Relaxed structures from a DFT study of interstitial C at the Σ3 (112)[1-10] symmetric tilt grain boundary in fluorite CoSi2

They can include metastable forms and reference structures, such as a clean host or a free molecule. Learned potentials proposed many of the starting structures, and made any amorphous part.

A periodic cell (1 C, 66 Co and 132 Si atoms), relaxed in r2SCAN with the first 27 atoms held:
199
Lattice="11.276 0 0 0 9.2068 0 0 0 24.1439" pbc="T T T"
Si 0.94 2.665 0.966
Si 4.698 2.665 0.966
Si 8.457 2.665 0.966
Co 0.94 4.941 1.145
Co 4.698 4.941 1.145
Co 8.457 4.941 1.145
Si 0.94 7.253 1.174
Si 4.698 7.253 1.174
Si 8.457 7.253 1.174
Si 0.94 2.049 22.768
Si 4.698 2.049 22.768
Si 8.457 2.049 22.768
Si 0.94 6.707 22.861
Si 4.698 6.707 22.861
Si 8.457 6.707 22.861
Co 0.94 4.336 22.952
Co 4.698 4.336 22.952
Co 8.457 4.336 22.952
Si 2.819 5.311 23.992
Si 6.578 5.311 23.992
Si 10.336 5.311 23.992
Co 2.819 7.699 24.004
Co 6.578 7.699 24.004
Co 10.336 7.699 24.004
Si 2.819 0.884 24.141
Si 6.578 0.884 24.141
Si 10.336 0.884 24.141
Co 2.819 1.846 1.997
Co 6.578 1.848 1.996
Co 10.336 1.848 1.997
Si 2.818 8.718 2.093
Si 6.578 8.719 2.092
Si 10.335 8.719 2.092
Si 2.819 4.168 2.204
Si 6.578 4.171 2.205
Si 10.337 4.171 2.205
Si 0.938 1.119 3.18
Si 4.698 1.119 3.179
Si 8.456 1.123 3.183
Co 0.937 8.042 3.243
Co 4.699 8.042 3.243
Co 8.456 8.046 3.244
Si 0.939 5.705 3.268
Si 4.699 5.705 3.267
Si 8.457 5.707 3.268
Si 2.819 2.608 4.247
Si 6.58 2.611 4.247
Si 10.335 2.611 4.247
Co 2.819 4.921 4.343
Co 6.579 4.925 4.345
Co 10.334 4.926 4.345
Si 2.817 7.229 4.33
Si 6.577 7.234 4.339
Si 10.333 7.234 4.339
Co 0.936 1.855 5.338
Co 4.703 1.853 5.337
Co 8.458 1.861 5.344
Si 0.938 4.154 5.41
Si 4.7 4.153 5.411
Si 8.457 4.163 5.422
Si 0.936 8.757 5.417
Si 4.703 8.756 5.417
Si 8.458 8.762 5.417
Si 2.819 1.077 6.414
Si 6.58 1.087 6.435
Si 10.334 1.087 6.436
Si 2.819 5.679 6.51
Si 6.58 5.687 6.511
Si 10.333 5.689 6.511
Co 2.82 7.978 6.497
Co 6.584 7.989 6.509
Co 10.331 7.99 6.509
Si 0.934 2.61 7.517
Si 4.699 2.609 7.516
Si 8.455 2.623 7.523
Co 0.933 4.913 7.593
Co 4.705 4.912 7.593
Co 8.457 4.93 7.607
Si 0.936 7.21 7.586
Si 4.702 7.21 7.586
Si 8.457 7.223 7.613
Co 2.817 1.821 8.579
Co 6.581 1.84 8.61
Co 10.329 1.841 8.612
Si 2.819 4.129 8.646
Si 2.817 8.733 8.633
Si 6.584 4.136 8.672
Si 10.329 4.137 8.673
Si 6.579 8.733 8.654
Si 10.33 8.734 8.654
Si 0.92 1.04 9.615
Si 4.715 1.041 9.614
Si 8.455 1.074 9.653
Si 0.913 5.582 9.76
Si 4.72 5.581 9.759
Si 8.455 5.626 9.773
Co 0.931 7.962 9.8
Co 4.701 7.962 9.802
Co 8.453 8.008 9.845
Si 2.816 7.048 10.589
Si 2.816 2.424 10.709
Si 6.558 7.138 10.713
Si 10.351 7.14 10.714
Si 6.573 2.469 10.783
Si 10.337 2.471 10.785
Co 2.816 4.812 10.87
Co 6.591 4.834 10.892
Co 10.318 4.836 10.893
Co 8.456 1.49 11.941
Co 0.944 1.592 11.913
Co 4.691 1.593 11.911
Si 0.936 3.909 11.921
Si 4.698 3.911 11.92
C 2.816 0.775 11.987
Si 8.455 3.858 11.965
Si 1.365 8.505 12.007
Si 4.26 8.506 12.008
Si 8.455 8.322 12.073
Si 2.816 6.505 13.032
Si 6.555 6.577 13.049
Si 10.351 6.579 13.05
Si 6.575 1.988 13.244
Si 10.334 1.989 13.245
Co 2.818 4.234 13.245
Co 6.578 4.303 13.245
Co 10.334 4.304 13.244
Si 2.817 1.99 13.412
Co 0.973 7.429 14.019
Co 4.658 7.429 14.018
Co 8.453 7.377 14.088
Si 8.455 0.505 14.165
Si 0.894 0.501 14.265
Si 4.74 0.501 14.265
Si 0.94 5.082 14.275
Si 4.695 5.083 14.275
Si 8.456 5.068 14.288
Si 6.566 8.106 15.249
Si 10.344 8.106 15.249
Co 6.594 1.192 15.343
Co 10.316 1.192 15.342
Si 2.817 8.106 15.277
Co 2.817 1.182 15.404
Si 2.817 3.542 15.405
Si 6.581 3.522 15.355
Si 10.33 3.522 15.355
Si 0.942 6.625 16.306
Si 4.692 6.624 16.307
Si 8.455 6.615 16.333
Si 8.455 1.998 16.438
Co 0.932 4.312 16.424
Co 4.704 4.311 16.424
Co 8.456 4.307 16.433
Si 0.925 1.992 16.458
Si 4.71 1.992 16.458
Co 2.817 7.348 17.435
Co 6.568 7.358 17.418
Co 10.343 7.359 17.417
Si 2.818 0.445 17.542
Si 6.581 0.451 17.506
Si 10.332 0.452 17.506
Si 2.818 5.053 17.509
Si 6.579 5.057 17.503
Si 10.332 5.057 17.504
Si 0.938 8.119 18.524
Si 4.697 8.118 18.525
Si 8.456 8.115 18.515
Co 0.93 1.215 18.616
Co 4.705 1.215 18.615
Co 8.456 1.214 18.603
Si 0.938 3.518 18.588
Si 4.699 3.517 18.589
Si 8.456 3.514 18.589
Si 2.82 6.57 19.609
Si 6.577 6.573 19.598
Si 10.337 6.574 19.598
Si 2.818 1.974 19.693
Si 6.581 1.975 19.696
Si 10.331 1.976 19.696
Co 2.819 4.264 19.681
Co 6.578 4.267 19.68
Co 10.335 4.268 19.68
Si 0.938 0.435 20.738
Si 4.701 0.436 20.739
Si 8.457 0.436 20.732
Si 0.938 5.045 20.744
Si 4.699 5.045 20.744
Si 8.456 5.047 20.744
Co 0.94 7.336 20.689
Co 4.701 7.335 20.69
Co 8.458 7.336 20.684
Si 2.821 8.108 21.721
Si 6.582 8.107 21.72
Si 10.336 8.107 21.72
Si 2.82 3.577 21.838
Si 6.578 3.577 21.837
Si 10.336 3.577 21.837
Co 2.819 1.178 21.913
Co 6.579 1.178 21.915
Co 10.335 1.177 21.915

A periodic cell (66 Co and 132 Si atoms), relaxed in r2SCAN with the first 27 atoms held:
198
Lattice="11.276 0 0 0 9.2068 0 0 0 24.1439" pbc="T T T"
Si 0.94 2.665 0.966
Si 4.698 2.665 0.966
Si 8.457 2.665 0.966
Co 0.94 4.941 1.145
Co 4.698 4.941 1.145
Co 8.457 4.941 1.145
Si 0.94 7.253 1.174
Si 4.698 7.253 1.174
Si 8.457 7.253 1.174
Si 0.94 2.049 22.768
Si 4.698 2.049 22.768
Si 8.457 2.049 22.768
Si 0.94 6.707 22.861
Si 4.698 6.707 22.861
Si 8.457 6.707 22.861
Co 0.94 4.336 22.952
Co 4.698 4.336 22.952
Co 8.457 4.336 22.952
Si 2.819 5.311 23.992
Si 6.578 5.311 23.992
Si 10.336 5.311 23.992
Co 2.819 7.699 24.004
Co 6.578 7.699 24.004
Co 10.336 7.699 24.004
Si 2.819 0.884 24.141
Si 6.578 0.884 24.141
Si 10.336 0.884 24.141
Co 2.819 1.851 2.001
Co 6.577 1.852 2.001
Co 10.336 1.852 2.001
Si 2.818 8.723 2.093
Si 6.577 8.723 2.093
Si 10.335 8.723 2.093
Si 2.819 4.176 2.208
Si 6.578 4.176 2.208
Si 10.337 4.177 2.208
Si 0.939 1.131 3.192
Si 4.697 1.131 3.192
Si 8.456 1.131 3.191
Co 0.938 8.052 3.247
Co 4.697 8.052 3.247
Co 8.456 8.052 3.247
Si 0.939 5.716 3.267
Si 4.698 5.716 3.267
Si 8.457 5.716 3.267
Si 2.819 2.624 4.252
Si 6.577 2.624 4.252
Si 10.336 2.624 4.252
Co 2.819 4.94 4.347
Co 6.577 4.94 4.347
Co 10.336 4.94 4.347
Si 2.817 7.25 4.347
Si 6.576 7.251 4.347
Si 10.335 7.251 4.347
Co 0.94 1.882 5.353
Co 4.698 1.882 5.353
Co 8.457 1.882 5.353
Si 0.94 4.183 5.422
Si 4.698 4.183 5.422
Si 8.457 4.184 5.422
Si 0.939 8.783 5.417
Si 4.698 8.783 5.417
Si 8.457 8.783 5.417
Si 2.819 1.113 6.445
Si 6.577 1.113 6.443
Si 10.336 1.113 6.443
Si 2.818 5.715 6.509
Si 6.576 5.716 6.509
Si 10.335 5.716 6.509
Co 2.818 8.017 6.516
Co 6.577 8.018 6.517
Co 10.335 8.018 6.517
Si 0.938 2.651 7.532
Si 4.693 2.651 7.531
Si 8.454 2.655 7.529
Co 0.939 4.958 7.602
Co 4.697 4.958 7.602
Co 8.456 4.961 7.603
Si 0.939 7.251 7.604
Si 4.697 7.251 7.604
Si 8.456 7.254 7.608
Co 2.816 1.877 8.62
Co 6.574 1.881 8.614
Co 10.335 1.881 8.615
Si 2.818 4.172 8.667
Si 6.577 4.173 8.667
Si 10.335 4.174 8.667
Si 2.815 8.776 8.655
Si 6.573 8.778 8.654
Si 10.334 8.778 8.654
Si 8.454 1.111 9.64
Si 0.936 1.105 9.654
Si 4.697 1.105 9.654
Si 0.935 5.634 9.764
Si 4.696 5.634 9.764
Si 8.454 5.638 9.762
Co 0.935 8.028 9.831
Co 4.694 8.028 9.831
Co 8.453 8.039 9.839
Si 2.815 7.159 10.695
Si 6.574 7.159 10.697
Si 10.332 7.159 10.697
Si 2.816 2.501 10.792
Si 6.575 2.501 10.788
Si 10.334 2.501 10.789
Co 2.815 4.872 10.879
Co 6.578 4.872 10.88
Co 10.329 4.872 10.88
Co 0.933 1.524 11.94
Co 4.701 1.523 11.94
Co 8.455 1.501 11.928
Si 0.937 3.907 11.915
Si 4.695 3.907 11.916
Si 8.454 3.888 11.927
Si 0.934 8.337 12.06
Si 4.696 8.336 12.06
Si 8.453 8.32 12.069
Si 6.572 6.546 13.038
Si 10.333 6.546 13.038
Si 2.814 6.551 13.038
Si 2.816 1.96 13.248
Si 6.583 1.958 13.247
Si 10.325 1.958 13.247
Co 2.817 4.274 13.22
Co 6.573 4.271 13.22
Co 10.337 4.271 13.22
Co 0.935 7.365 14.068
Co 4.694 7.365 14.068
Co 8.453 7.354 14.073
Si 0.936 0.492 14.163
Si 4.696 0.492 14.163
Si 8.454 0.483 14.164
Si 0.938 5.037 14.281
Si 4.695 5.037 14.281
Si 8.455 5.03 14.282
Co 2.816 1.159 15.32
Co 6.576 1.157 15.319
Co 10.332 1.157 15.319
Si 2.816 3.495 15.34
Si 6.574 3.493 15.34
Si 10.334 3.493 15.34
Si 2.816 8.082 15.263
Si 6.575 8.079 15.265
Si 10.333 8.079 15.265
Si 0.937 6.586 16.321
Si 4.696 6.586 16.321
Si 8.454 6.582 16.324
Si 0.936 1.96 16.421
Si 4.696 1.96 16.421
Si 8.454 1.958 16.422
Co 0.937 4.271 16.419
Co 4.696 4.271 16.419
Co 8.454 4.268 16.419
Co 2.817 7.327 17.423
Co 6.575 7.326 17.424
Co 10.334 7.326 17.424
Si 2.817 0.426 17.488
Si 6.576 0.425 17.488
Si 10.335 0.425 17.488
Si 2.817 5.026 17.495
Si 6.576 5.025 17.495
Si 10.334 5.025 17.495
Si 0.938 8.095 18.515
Si 4.696 8.095 18.515
Si 8.455 8.095 18.516
Co 0.937 1.19 18.59
Co 4.696 1.19 18.59
Co 8.455 1.19 18.591
Si 0.939 3.492 18.58
Si 4.697 3.492 18.58
Si 8.456 3.491 18.581
Si 2.819 6.553 19.601
Si 6.578 6.552 19.601
Si 10.336 6.552 19.601
Si 2.817 1.955 19.68
Si 6.576 1.955 19.681
Si 10.334 1.955 19.681
Co 2.818 4.246 19.674
Co 6.577 4.246 19.674
Co 10.335 4.246 19.675
Si 0.94 0.427 20.728
Si 4.699 0.427 20.728
Si 8.458 0.427 20.728
Si 0.939 5.033 20.739
Si 4.697 5.033 20.738
Si 8.456 5.033 20.739
Co 0.941 7.325 20.686
Co 4.699 7.325 20.686
Co 8.458 7.325 20.686
Si 2.821 8.1 21.717
Si 6.579 8.099 21.717
Si 10.338 8.099 21.717
Si 2.819 3.571 21.835
Si 6.578 3.571 21.835
Si 10.337 3.571 21.835
Co 2.819 1.173 21.909
Co 6.578 1.173 21.91
Co 10.337 1.173 21.91

A slab (1 C, 66 Co and 132 Si atoms), relaxed in r2SCAN with the first 27 atoms held:
199
Lattice="11.276 0 0 0 9.2068 0 0 0 36.63" pbc="T T F"
Si 0.942 2.056 15.955
Si 4.701 2.056 15.955
Si 8.459 2.056 15.955
Co 0.942 4.343 16.138
Co 4.701 4.343 16.138
Co 8.459 4.343 16.138
Si 0.942 6.712 16.061
Si 4.701 6.712 16.061
Si 8.459 6.712 16.061
Si 2.821 5.323 17.182
Si 6.58 5.323 17.182
Si 10.339 5.323 17.182
Co 2.821 7.716 17.198
Co 6.58 7.716 17.198
Co 10.339 7.716 17.198
Si 2.821 0.9 17.333
Si 6.58 0.9 17.333
Si 10.339 0.9 17.333
Si 0.942 2.677 18.299
Si 4.701 2.677 18.299
Si 8.459 2.677 18.299
Co 0.942 4.953 18.475
Co 4.701 4.953 18.475
Co 8.459 4.953 18.475
Si 0.942 7.269 18.515
Si 4.701 7.269 18.515
Si 8.459 7.269 18.515
Co 2.831 4.138 6.496
Co 6.59 4.138 6.496
Co 10.348 4.138 6.496
Si 2.828 6.373 6.548
Si 6.587 6.373 6.548
Si 10.346 6.373 6.548
Si 0.951 4.946 7.435
Si 4.71 4.946 7.436
Si 8.468 4.946 7.435
Co 0.949 7.259 7.412
Co 4.707 7.259 7.412
Co 8.466 7.259 7.412
Si 0.946 0.345 7.507
Si 4.704 0.345 7.507
Si 8.463 0.345 7.507
Co 2.826 1.193 8.455
Co 6.585 1.193 8.455
Co 10.343 1.193 8.454
Si 2.828 8.092 8.473
Si 6.587 8.092 8.473
Si 10.346 8.092 8.473
Si 2.823 3.443 8.587
Si 6.582 3.443 8.587
Si 10.34 3.443 8.587
Si 0.947 1.934 9.59
Si 4.705 1.934 9.59
Si 8.464 1.934 9.59
Co 0.946 4.241 9.636
Co 4.704 4.241 9.636
Co 8.463 4.241 9.636
Si 0.945 6.533 9.575
Si 4.704 6.533 9.575
Si 8.463 6.533 9.575
Si 2.824 0.431 10.634
Si 6.583 0.431 10.634
Si 10.341 0.431 10.634
Co 2.825 7.324 10.638
Co 6.584 7.324 10.638
Co 10.342 7.324 10.638
Si 2.826 5.022 10.681
Si 6.584 5.022 10.681
Si 10.343 5.022 10.681
Si 0.946 8.097 11.716
Si 4.705 8.097 11.716
Si 8.463 8.097 11.716
Co 0.945 1.178 11.765
Co 4.704 1.178 11.765
Co 8.462 1.178 11.765
Si 0.942 3.473 11.793
Si 4.7 3.473 11.793
Si 8.459 3.473 11.793
Si 2.821 6.55 12.812
Si 6.579 6.55 12.812
Si 10.338 6.55 12.812
Si 2.824 1.942 12.858
Si 6.583 1.942 12.858
Si 10.341 1.942 12.858
Co 2.822 4.244 12.864
Co 6.58 4.244 12.864
Co 10.339 4.244 12.864
Si 0.942 0.432 13.914
Si 4.701 0.432 13.914
Si 8.459 0.432 13.914
Si 0.943 5.034 13.926
Si 4.702 5.034 13.926
Si 8.46 5.034 13.926
Co 0.942 7.327 13.887
Co 4.701 7.327 13.886
Co 8.459 7.327 13.887
Si 2.822 8.107 14.909
Si 6.581 8.107 14.909
Si 10.339 8.107 14.909
Si 2.821 3.574 15.026
Si 6.58 3.574 15.026
Si 10.338 3.574 15.026
Co 2.822 1.18 15.097
Co 6.58 1.18 15.096
Co 10.339 1.18 15.097
Co 2.821 1.868 19.336
Co 6.58 1.868 19.337
Co 10.339 1.869 19.337
Si 2.82 8.74 19.429
Si 6.58 8.74 19.43
Si 10.339 8.74 19.43
Si 2.821 4.191 19.543
Si 6.58 4.191 19.543
Si 10.338 4.192 19.543
Si 0.942 1.147 20.53
Si 4.7 1.146 20.529
Si 8.459 1.145 20.528
Si 0.942 5.732 20.595
Si 4.7 5.731 20.595
Si 8.458 5.73 20.594
Co 0.942 8.069 20.588
Co 4.7 8.069 20.586
Co 8.459 8.068 20.585
Si 2.822 2.641 21.59
Si 6.581 2.642 21.593
Si 10.341 2.643 21.594
Co 2.82 4.958 21.68
Co 6.577 4.959 21.677
Co 10.339 4.961 21.677
Si 2.821 7.264 21.678
Si 6.58 7.264 21.677
Si 10.337 7.266 21.678
Co 0.945 1.898 22.692
Co 4.698 1.897 22.691
Co 8.46 1.896 22.688
Si 0.939 4.19 22.747
Si 4.699 4.19 22.748
Si 8.458 4.191 22.743
Si 0.942 8.806 22.76
Si 4.703 8.805 22.758
Si 8.461 8.806 22.753
Si 2.82 1.133 23.804
Si 6.577 1.135 23.798
Si 10.34 1.136 23.799
Si 2.825 5.732 23.845
Si 6.582 5.729 23.844
Si 10.341 5.73 23.845
Co 2.821 8.035 23.84
Co 6.585 8.038 23.837
Co 10.335 8.039 23.84
Si 0.942 2.65 24.887
Si 4.707 2.65 24.886
Si 8.463 2.652 24.874
Co 8.462 4.942 24.91
Co 0.95 4.95 24.918
Co 4.698 4.95 24.918
Si 8.459 7.246 24.91
Si 0.94 7.254 24.91
Si 4.702 7.253 24.908
Co 2.824 1.873 25.989
Co 6.589 1.887 25.978
Co 10.335 1.888 25.98
Si 2.824 4.188 26.009
Si 6.581 4.197 26.008
Si 10.341 4.197 26.007
Si 2.823 8.773 26.009
Si 6.591 8.793 26.005
Si 10.333 8.793 26.008
Si 0.937 1.137 27.056
Si 4.71 1.135 27.055
Si 8.461 1.129 27.068
Si 0.945 5.709 27.081
Si 4.707 5.707 27.079
Si 8.463 5.71 27.058
Co 0.916 8.007 27.095
Co 4.729 8.005 27.09
Co 8.459 8.013 27.097
Si 2.826 2.664 28.137
Si 6.591 2.666 28.14
Si 10.338 2.668 28.141
Co 2.826 4.952 28.18
Co 6.597 4.973 28.182
Co 10.331 4.974 28.181
Si 2.824 7.239 28.152
Si 6.574 7.207 28.18
Si 10.341 7.208 28.183
Si 0.936 4.132 29.131
Si 4.715 4.13 29.132
Si 1.079 8.841 29.14
Si 4.578 8.836 29.14
Si 8.463 4.115 29.154
Si 8.468 8.823 29.161
Co 8.465 1.849 29.263
Co 0.928 1.857 29.271
Co 4.727 1.854 29.268
C 2.829 8.405 29.737
Si 6.586 1.105 30.147
Si 10.345 1.108 30.147
Si 2.828 1.103 30.157

A slab (1 C, 66 Co and 132 Si atoms), relaxed in r2SCAN with the first 27 atoms held:
199
Lattice="11.276 0 0 0 9.2068 0 0 0 36.63" pbc="T T F"
Si 0.942 2.056 15.955
Si 4.701 2.056 15.955
Si 8.459 2.056 15.955
Co 0.942 4.343 16.138
Co 4.701 4.343 16.138
Co 8.459 4.343 16.138
Si 0.942 6.712 16.061
Si 4.701 6.712 16.061
Si 8.459 6.712 16.061
Si 2.821 5.323 17.182
Si 6.58 5.323 17.182
Si 10.339 5.323 17.182
Co 2.821 7.716 17.198
Co 6.58 7.716 17.198
Co 10.339 7.716 17.198
Si 2.821 0.9 17.333
Si 6.58 0.9 17.333
Si 10.339 0.9 17.333
Si 0.942 2.677 18.299
Si 4.701 2.677 18.299
Si 8.459 2.677 18.299
Co 0.942 4.953 18.475
Co 4.701 4.953 18.475
Co 8.459 4.953 18.475
Si 0.942 7.269 18.515
Si 4.701 7.269 18.515
Si 8.459 7.269 18.515
Co 2.817 4.221 6.474
Co 10.256 4.193 6.511
Si 10.343 6.417 6.526
Si 2.811 6.462 6.518
Si 6.547 6.54 6.471
C 6.476 4.672 6.862
Si 8.47 0.374 7.336
Co 8.457 7.319 7.336
Si 0.927 4.997 7.417
Si 4.694 5.033 7.442
Si 8.326 5.037 7.39
Co 0.931 7.308 7.425
Co 4.689 7.332 7.396
Si 0.939 0.37 7.536
Si 4.705 0.397 7.535
Co 8.508 2.675 7.563
Si 6.52 3.536 8.44
Co 2.816 1.218 8.476
Co 6.614 1.237 8.459
Co 10.319 1.228 8.455
Si 2.821 8.117 8.49
Si 6.592 8.139 8.495
Si 10.319 8.123 8.471
Si 2.824 3.466 8.556
Si 10.42 3.494 8.583
Si 8.456 6.545 9.526
Si 0.942 1.944 9.601
Si 4.711 1.945 9.589
Co 4.705 4.25 9.599
Co 8.451 4.226 9.564
Co 0.962 4.264 9.629
Si 0.938 6.557 9.573
Si 4.705 6.563 9.558
Si 8.455 1.922 9.706
Si 2.824 0.44 10.646
Si 6.576 0.432 10.638
Si 10.347 0.43 10.636
Co 2.828 7.329 10.644
Co 6.593 7.324 10.634
Co 10.32 7.326 10.629
Si 2.84 5.03 10.679
Si 6.595 5.016 10.67
Si 10.318 5.025 10.666
Si 0.937 8.094 11.71
Si 4.708 8.097 11.714
Si 8.46 8.091 11.724
Co 0.939 1.18 11.77
Co 4.709 1.181 11.767
Co 8.461 1.173 11.795
Si 0.947 3.479 11.782
Si 4.704 3.483 11.765
Si 8.46 3.498 11.762
Co 10.339 4.245 12.849
Si 2.822 6.547 12.812
Si 6.582 6.545 12.805
Si 10.337 6.552 12.805
Si 2.826 1.944 12.858
Si 6.58 1.945 12.873
Si 10.342 1.946 12.87
Co 2.825 4.243 12.859
Co 6.586 4.24 12.854
Si 0.942 0.431 13.915
Si 4.7 0.431 13.915
Si 8.459 0.425 13.931
Si 0.943 5.032 13.923
Si 4.707 5.032 13.921
Si 8.461 5.032 13.924
Co 0.942 7.325 13.883
Co 4.702 7.324 13.883
Co 8.459 7.321 13.889
Si 2.822 8.107 14.908
Si 6.579 8.103 14.909
Si 10.341 8.105 14.909
Si 2.822 3.573 15.023
Si 6.58 3.572 15.022
Si 10.338 3.575 15.02
Co 2.821 1.179 15.098
Co 6.579 1.176 15.104
Co 10.339 1.178 15.101
Co 2.821 1.868 19.336
Co 6.58 1.867 19.337
Co 10.338 1.868 19.337
Si 2.821 8.739 19.431
Si 6.58 8.739 19.431
Si 10.339 8.739 19.431
Si 2.821 4.191 19.541
Si 6.58 4.191 19.542
Si 10.338 4.191 19.541
Si 0.942 1.145 20.528
Si 4.701 1.145 20.528
Si 8.46 1.144 20.528
Si 0.942 5.731 20.594
Si 4.701 5.731 20.594
Si 8.459 5.731 20.594
Co 0.942 8.067 20.587
Co 4.7 8.067 20.587
Co 8.459 8.067 20.587
Si 2.822 2.641 21.592
Si 6.58 2.641 21.593
Si 10.339 2.641 21.592
Co 2.821 4.96 21.676
Co 6.58 4.96 21.676
Co 10.338 4.96 21.676
Si 2.821 7.265 21.681
Si 6.579 7.265 21.681
Si 10.338 7.265 21.681
Co 0.942 1.895 22.688
Co 4.7 1.895 22.688
Co 8.459 1.895 22.688
Si 0.941 4.188 22.744
Si 4.699 4.188 22.744
Si 8.458 4.188 22.744
Si 0.943 8.804 22.757
Si 4.701 8.804 22.757
Si 8.46 8.804 22.757
Si 2.82 1.136 23.799
Si 6.579 1.137 23.799
Si 10.337 1.137 23.799
Si 2.823 5.727 23.842
Si 6.582 5.727 23.842
Si 10.341 5.727 23.842
Co 2.821 8.037 23.847
Co 6.58 8.037 23.847
Co 10.338 8.037 23.846
Si 0.944 2.649 24.879
Si 4.702 2.649 24.879
Si 8.461 2.649 24.88
Co 0.944 4.944 24.911
Co 4.703 4.943 24.911
Co 8.462 4.943 24.911
Si 0.941 7.245 24.913
Si 4.7 7.245 24.913
Si 8.459 7.245 24.912
Co 2.822 1.879 25.983
Co 6.581 1.879 25.983
Co 10.34 1.879 25.983
Si 2.823 4.188 26.006
Si 6.582 4.188 26.006
Si 10.34 4.188 26.006
Si 2.821 8.782 26.012
Si 6.58 8.782 26.012
Si 10.339 8.782 26.012
Si 0.942 1.129 27.055
Si 4.701 1.128 27.055
Si 8.46 1.128 27.055
Si 0.945 5.705 27.058
Si 4.704 5.705 27.058
Si 8.463 5.705 27.058
Co 0.94 8.006 27.099
Co 4.699 8.006 27.099
Co 8.457 8.006 27.098
Si 2.825 2.67 28.142
Si 6.584 2.67 28.142
Si 10.342 2.67 28.142
Co 2.825 4.976 28.183
Co 6.584 4.976 28.183
Co 10.342 4.976 28.183
Si 2.819 7.218 28.188
Si 6.578 7.218 28.188
Si 10.336 7.218 28.188
Si 0.945 4.127 29.139
Si 4.704 4.127 29.139
Si 8.462 4.127 29.139
Si 0.949 8.84 29.146
Si 4.708 8.84 29.145
Si 8.466 8.839 29.145
Co 0.947 1.86 29.246
Co 4.705 1.86 29.246
Co 8.464 1.859 29.246
Si 2.827 1.095 30.135
Si 6.585 1.095 30.135
Si 10.344 1.095 30.136
